Relaxed structures from a DFT study of interstitial H in amorphous In-Ga-Zn oxide (In:Ga:Zn = 3:2:1)

They can include metastable forms and reference structures, such as a clean host or a free molecule. Learned potentials proposed many of the starting structures, and made any amorphous part.

A periodic cell (Ga24HIn36O102Zn12, charge -1), relaxed in HSE06:
175
Lattice="13.0886 0 0 0 13.0886 0 0 0 13.0886" pbc="T T T"
O 8.293 9.893 0.04
O 3.063 1.102 0.096
O 5.01 2.805 0.118
H 3.779 1.81 0.176
O 3.006 10.842 0.183
O 3.673 5.244 0.284
O 10.742 0.454 0.392
Ga 7.582 8.226 0.362
O 3.196 8.078 0.506
In 12.594 7.277 0.587
O 0.304 2.711 0.695
O 0.639 0.014 0.833
O 10.779 8.322 0.891
O 11.58 5.385 1.054
O 5.474 10.229 1.121
In 7.109 11.481 1.11
O 7.983 4.677 1.168
Zn 4.622 6.823 1.182
O 0.494 9.177 1.236
Ga 1.613 1.534 1.341
Ga 8.425 2.811 1.331
O 10.213 3.087 1.394
O 5.575 0.054 1.453
Zn 11.743 1.896 1.482
In 3.569 12.313 1.52
O 11.082 11 1.688
In 4.252 3.86 1.792
In 0.755 4.588 1.795
O 7.823 7.579 2.098
Zn 2.104 8.331 2.169
Zn 10.292 12.644 2.228
O 2.323 3.289 2.297
O 5.477 5.499 2.292
Ga 7.251 5.826 2.483
O 0.801 6.639 2.459
O 8.43 11.979 2.584
O 2.585 0.648 2.674
In 9.847 8.129 2.744
In 10.6 4.485 2.835
In 12.653 10.223 2.793
O 7.808 2.176 2.918
Zn 4.952 9.644 2.906
Zn 6.098 1.243 2.986
O 11.553 0.791 3.12
O 3.994 7.99 3.113
O 12.499 3.791 3.196
O 3.74 11.186 3.299
O 4.818 2.68 3.535
O 10.095 6.275 3.569
O 1.246 9.103 3.822
O 11.23 9.181 3.923
O 0.528 11.765 3.854
O 6.329 10.453 4.084
Ga 12.923 0.319 4.189
O 7.36 5.324 4.248
Ga 7.82 12.018 4.326
In 3.053 1.683 4.418
In 0.75 7.085 4.499
O 6.179 13.01 4.459
Ga 8.595 2.225 4.702
O 9.803 3.631 4.673
O 0.926 1.771 4.787
Ga 0.144 3.478 4.792
O 4.082 5.397 4.822
Ga 4.015 7.276 4.799
O 8.79 8.28 4.775
In 2.164 10.771 4.758
Ga 4.836 11.747 4.829
O 8.971 0.368 4.883
In 5.758 4.091 4.903
O 1.165 4.982 5.017
In 8.915 6.189 5.322
O 3.369 12.901 5.443
O 6.942 2.505 5.514
In 7.015 9.085 5.455
O 5.57 7.56 5.716
In 10.272 9.568 5.695
O 8.479 10.898 5.719
O 2.45 7.413 5.79
O 4.048 10.311 5.768
Ga 2.749 4.795 5.915
O 12.335 0.116 5.991
O 3.204 2.99 6.111
O 12.785 7.532 6.19
O 12.297 3.255 6.343
Zn 6.336 0.96 6.393
In 10.291 0.116 6.474
Ga 10.53 3.681 6.627
O 10.413 5.529 6.57
O 1.063 10.51 6.573
O 9.481 2.164 6.737
O 11.114 11.091 6.774
O 5.838 4.657 6.991
O 7.852 6.851 7.081
O 5.974 12.31 7.076
Ga 6.071 6.486 7.165
Ga 12.867 11.67 7.226
In 0.147 1.616 7.28
Ga 11.516 6.819 7.338
In 1.245 8.576 7.268
Zn 3.002 12.644 7.361
O 10.35 8.304 7.452
O 6.744 9.502 7.484
Zn 4.971 10.324 7.457
O 2.598 5.082 7.74
In 7.787 11.385 7.802
O 1.121 12.911 7.926
O 9.171 12.921 8.203
O 6.601 1.744 8.329
O 3.764 1.031 8.356
O 11.593 1.098 8.447
In 3.14 2.963 8.354
Ga 6.215 3.606 8.497
O 1.058 2.885 8.644
In 8.282 8.223 8.601
In 8.716 1.946 8.698
Zn 0.719 4.774 8.711
O 12.283 5.907 8.703
O 2.792 8.537 8.676
O 3.896 11.297 8.724
O 10.456 3.666 8.768
O 5.384 6.978 8.767
O 12.874 8.598 8.811
In 3.34 6.535 9.044
In 11.139 9.691 9.019
O 9.095 10.167 8.99
O 12.284 11.461 9.081
In 5.361 0.007 9.194
O 7.871 3.905 9.18
O 4.701 3.794 9.492
O 6.839 11.766 9.65
Ga 9.367 4.834 9.677
O 9.362 6.66 9.684
Ga 3.213 9.968 9.844
In 10.71 12.669 9.804
In 11.567 2.372 10.103
O 1.558 5.96 10.139
In 1.064 12.656 10.104
In 12.96 7.173 10.291
O 9.687 1.385 10.491
O 7.416 8.646 10.495
O 1.732 10.708 10.599
In 5.82 7.386 10.899
O 12.399 0.515 11.027
O 4.023 6.312 10.989
O 10.65 9.016 11.025
In 7.953 10.697 10.998
O 4.777 0.783 11.065
O 4.388 9.263 11.092
Ga 2.921 1.162 11.21
O 2.68 3.048 11.246
Ga 9.894 7.396 11.318
O 12.278 3.733 11.387
O 9.782 11.698 11.427
O 6.447 5.301 11.544
In 4.551 4.239 11.623
O 9.522 4.54 11.596
O 11.507 6.527 11.704
Zn 1.022 3.634 12.026
O 0.788 8.046 11.98
In 2.384 6.595 12.228
Zn 9.148 0.503 12.254
O 12.454 11.1 12.263
Ga 11.222 4.802 12.437
O 7.343 12.423 12.386
Ga 7.984 5.186 12.458
O 8.593 6.965 12.532
In 1.151 10.108 12.536
In 6.068 1.032 12.672
Ga 12.345 12.867 12.79
O 7.913 1.948 12.929
Ga 4.32 9.476 12.937
In 10.634 10.198 12.883
O 0.86 5.428 12.972
O 5.833 7.879 13.011

A periodic cell (Ga24In36O102Zn12), relaxed in r2SCAN:
174
Lattice="13.0886 0 0 0 13.0886 0 0 0 13.0886" pbc="T T T"
O 8.326 9.895 0.031
O 2.634 0.713 0.07
O 3.698 5.252 0.252
O 3.073 10.794 0.283
Ga 7.592 8.241 0.372
O 10.624 0.499 0.451
O 3.204 8.069 0.531
O 0.38 2.83 0.6
In 12.611 7.307 0.582
O 10.811 8.411 0.885
O 11.571 5.424 1.053
In 7.157 11.459 1.134
O 8.045 4.685 1.163
O 0.519 9.19 1.242
O 5.537 10.199 1.204
Ga 8.51 2.81 1.328
Zn 4.6 6.819 1.251
O 5.654 0.076 1.424
Ga 1.61 1.604 1.41
O 10.295 3.083 1.402
O 0.133 0.404 1.462
O 11.322 11.216 1.49
In 3.639 12.36 1.54
Zn 11.794 1.884 1.723
In 4.22 3.787 1.727
In 0.744 4.614 1.766
O 7.833 7.561 2.095
Zn 2.122 8.348 2.207
O 2.306 3.312 2.318
O 5.471 5.424 2.262
Zn 10.262 12.643 2.274
Ga 7.235 5.812 2.445
O 0.803 6.652 2.463
O 8.488 11.853 2.633
O 2.678 0.697 2.692
In 9.84 8.133 2.728
In 10.624 4.534 2.821
In 12.676 10.26 2.785
O 7.832 2.181 2.891
Zn 6.105 1.261 2.978
Zn 4.92 9.709 3.005
O 4.012 7.988 3.12
O 12.491 3.675 3.153
O 3.775 11.252 3.364
O 11.264 0.77 3.451
O 4.821 2.682 3.506
O 10.31 6.348 3.638
O 1.244 9.116 3.845
O 11.137 9.351 3.832
O 0.5 11.783 3.889
Ga 12.877 0.332 4.169
O 7.346 5.38 4.22
O 6.333 10.46 4.175
Ga 7.726 11.963 4.324
O 6.108 13.028 4.398
In 3.066 1.618 4.493
In 0.72 7.077 4.507
O 0.921 1.749 4.689
Ga 8.61 2.277 4.678
O 9.761 3.746 4.658
Ga 0.149 3.435 4.778
In 5.735 4.125 4.841
O 4.02 5.391 4.809
Ga 3.975 7.271 4.81
O 8.801 8.239 4.757
In 2.186 10.84 4.755
O 8.757 0.381 4.92
O 1.126 4.973 5.029
Ga 4.872 11.765 5.11
In 8.967 6.119 5.283
O 6.973 2.594 5.511
In 7.022 9.019 5.475
O 3.265 12.821 5.574
In 10.248 9.567 5.665
O 8.463 10.867 5.738
O 2.421 7.405 5.831
O 5.511 7.56 5.757
O 4.021 10.195 5.778
Ga 2.72 4.743 5.932
O 12.391 0.155 6.069
O 3.155 2.942 6.164
O 12.738 7.625 6.173
In 10.271 0.071 6.274
Zn 6.435 0.986 6.303
O 12.343 3.232 6.371
O 10.424 5.517 6.619
O 1.101 10.582 6.61
O 9.565 2.156 6.656
Ga 10.591 3.683 6.681
O 11.115 11.12 6.69
O 5.902 12.349 6.902
O 5.784 4.659 6.957
O 7.863 6.862 7.026
Ga 6.09 6.458 7.152
In 1.284 8.626 7.243
Ga 12.843 11.692 7.202
Ga 11.524 6.822 7.311
In 0.11 1.601 7.434
O 10.332 8.3 7.45
O 6.665 9.457 7.52
Zn 4.694 9.777 7.515
Zn 2.896 12.569 7.502
In 7.638 11.373 7.731
O 2.583 5.061 7.762
O 9.045 12.965 7.994
O 1.036 12.848 8.168
O 6.578 1.749 8.281
Ga 6.212 3.606 8.439
O 3.641 0.996 8.472
In 3.097 2.951 8.486
O 11.58 1.008 8.611
In 8.722 1.986 8.611
In 8.261 8.235 8.573
O 3.014 8.677 8.563
O 12.277 5.959 8.714
O 4.005 11.277 8.682
O 1.005 2.907 8.76
O 10.474 3.611 8.775
Zn 0.689 4.79 8.757
O 5.426 7.016 8.754
O 12.985 8.696 8.835
In 3.362 6.577 8.985
In 11.107 9.597 8.988
O 9.087 10.254 8.961
O 7.886 3.947 9.089
O 12.079 11.426 9.072
In 5.314 0.025 9.159
O 4.738 3.822 9.496
Ga 9.402 4.841 9.644
O 6.884 11.885 9.635
In 10.352 12.563 9.587
O 9.371 6.681 9.673
Ga 3.316 10.072 9.895
O 1.59 6.042 10.101
In 0.503 12.311 10.235
In 11.548 2.278 10.25
In 12.962 7.221 10.296
O 9.612 1.316 10.461
O 7.471 8.682 10.499
O 1.853 10.823 10.662
In 5.851 7.458 10.895
O 4.042 6.413 10.957
O 10.723 9.018 11.011
In 7.935 10.726 11.001
O 4.843 0.738 11.131
O 4.453 9.324 11.14
O 2.7 3.172 11.203
O 12.672 0.724 11.33
O 12.291 3.835 11.29
Ga 9.902 7.415 11.313
O 9.829 11.675 11.405
O 6.518 5.374 11.518
In 4.632 4.414 11.565
O 9.555 4.541 11.569
O 11.519 6.567 11.717
Ga 3.497 1.702 11.939
O 0.823 8.125 11.944
Zn 1.001 3.646 12.002
In 2.396 6.633 12.212
O 12.669 11.298 12.187
Zn 9.173 0.511 12.257
Ga 11.255 4.824 12.428
O 7.443 12.42 12.404
Ga 8.044 5.197 12.453
O 8.627 6.985 12.548
In 1.267 10.099 12.587
In 6.2 1.025 12.676
In 10.707 10.248 12.823
O 7.958 2.055 12.877
O 0.833 5.528 12.946
O 4.854 2.725 13.005
O 5.836 7.879 13.032
Ga 4.39 9.451 13.014
Ga 12.306 12.941 13.039
